Relaxed surfaces of Ag2CuPSe4 (I-4)

Miller indices refer to the conventional cell with roughly a = 6.0 Å, c = 10.8 Å. A slab's termination, or an adsorbate's site, needn't be the most stable one. Unless it was free, the lattice is the bulk crystal's, which may come from another functional.

A (001) slab (6 Ag, 3 Cu, 3 P and 12 Se atoms), relaxed in r2SCAN with the first 10 atoms held:
24
Lattice="5.9396 0 0 0 5.9396 0 0 0 30.262" pbc="T T F"
Cu 0 0 12.487
Ag 2.97 2.97 12.487
Se 1.2 1.573 13.834
Se 4.74 4.367 13.834
Ag 2.97 0 15.131
P 0 2.97 15.131
Se 4.542 1.77 16.428
Se 1.397 4.169 16.428
Ag 0 0 17.775
Cu 2.97 2.97 17.775
Ag 0 0 8.262
Se 1.971 1.472 8.481
Se 3.969 4.468 8.481
Ag 0 2.97 9.675
P 2.97 0 9.846
Se 4.374 1.201 11.14
Se 1.566 4.739 11.14
Se 1.746 1.39 19.118
Se 4.193 4.55 19.118
P 2.97 0 20.402
Ag 0 2.97 20.584
Cu 0 0 21.823
Se 4.143 1.326 21.803
Se 1.797 4.614 21.803

A (001) slab (6 Ag, 3 Cu, 3 P and 12 Se atoms), relaxed in r2SCAN with the first 8 atoms held:
24
Lattice="5.9396 0 0 0 5.9396 0 0 0 28.9157" pbc="T T F"
Cu 0 0 12.487
Ag 2.97 2.97 12.487
Se 1.2 1.573 13.834
Se 4.74 4.367 13.834
Ag 2.97 0 15.131
P 0 2.97 15.131
Se 4.542 1.77 16.428
Se 1.397 4.169 16.428
Ag 0 0 7.073
Cu 2.97 2.97 7.784
Se 1.506 1.457 8.357
Se 4.434 4.482 8.357
P 2.97 0 9.763
Ag 0 2.97 9.922
Se 4.346 1.193 11.12
Se 1.593 4.747 11.12
Ag 0 0 17.834
Cu 2.97 2.97 17.818
Se 1.766 1.392 19.099
Se 4.174 4.547 19.099
P 2.97 0 20.478
Ag 0 2.97 20.482
Se 4.316 1.17 21.692
Se 1.624 4.769 21.692

A (101) slab (12 Ag, 6 Cu, 6 P and 24 Se atoms), relaxed in r2SCAN with the first 22 atoms held:
48
Lattice="6.7524 0 0 -1.5278 10.6685 0 0 0 29.9358" pbc="T T F"
Se 3.25 3.686 11.643
Se -0.89 9.02 11.643
Ag 0.764 2.933 12.379
Ag 3.376 8.267 12.379
Se -0.339 5.224 13.287
Se 2.273 10.558 13.287
Cu 4.14 4.586 13.673
Cu 0 9.92 13.673
Se 0.31 1.184 14.385
Se 2.922 6.518 14.385
P 4.904 0.905 14.968
P 0.764 6.239 14.968
Se 3.975 2.916 15.378
Se -0.165 8.25 15.378
Ag 1.528 2.559 16.263
Ag 4.14 7.893 16.263
Se 0.638 4.965 16.821
Se 3.25 10.3 16.821
Ag 4.904 4.212 17.557
Ag 0.764 9.546 17.557
Se 1.189 1.169 18.465
Se 3.801 6.503 18.465
Se 1.973 4.438 8.08
Se 4.749 9.379 8.116
Ag 2.602 2.087 8.387
Se 5.266 5.345 8.96
Se 1.225 10.379 9.004
Cu 0.067 3.586 9.219
Cu 2.918 8.752 9.347
P 3.242 5.06 9.842
P -0.933 10.276 9.771
Se 6.39 1.619 10.354
Se 2.164 6.928 10.485
Ag 3.823 1.179 10.935
Ag -0.442 6.516 10.986
Cu 5.726 0.413 18.927
Cu 1.551 5.787 18.887
Se 4.486 2.404 19.496
Se 0.259 7.739 19.514
P 2.325 2.258 20.131
P 4.869 7.401 20.212
Se 3.717 9.36 20.521
Se 1.533 4.243 20.687
Ag 5.703 4.224 20.816
Ag 1.122 9.525 21.08
Ag 0.165 0.122 21.636
Se 4.751 6.291 22.038
Se 2.361 1.183 22.125

A (121) slab (10 Ag, 5 Cu, 5 P and 20 Se atoms), relaxed in r2SCAN with the first 14 atoms held:
40
Lattice="6.7524 0 0 1.0845 10.7227 0 0 0 27.0127" pbc="T T F"
Se 5.862 1.838 11.16
Ag 3.376 0.823 11.44
Se 5.059 5.411 11.482
Ag 2.612 4.671 12.084
Se 4.006 9.045 12.352
P 1.848 8.519 12.728
Se 2.273 2.39 13.342
Cu 6.752 1.645 13.372
Se 1.722 6.509 13.736
Ag 5.988 5.493 14.016
Se 7.672 10.082 14.059
Ag 5.225 9.342 14.66
Se 5.534 2.993 14.929
P 3.376 2.468 15.304
Se 6.499 10.443 7.095
P 4.616 9.752 7.78
Se 4.903 3.774 8.216
Se 4.581 7.612 8.395
Se 2.322 0.464 9.004
Cu 2.985 2.684 9.02
Ag 7.614 10.701 9.418
Ag 2.38 6.879 9.584
Se 1.425 4.336 9.678
P 5.973 3.852 10.095
Cu 5.035 7.639 10.725
Se 7.416 8.434 10.806
Se 4.883 7.036 15.885
Cu 2.62 6.208 16.036
Se 3.292 0.467 16.361
Se 2.149 3.916 16.547
Ag 1.635 10.675 16.59
Ag 6.415 2.7 17.409
Se 1.443 7.765 17.378
P 6.103 7.182 17.815
Cu 4.969 0.126 17.994
Ag 4.047 4.473 18.043
Se 6.192 5.261 18.949
Ag 2.865 9.566 18.895
Se 0.097 0.851 19.126
Se 5.31 8.819 19.143
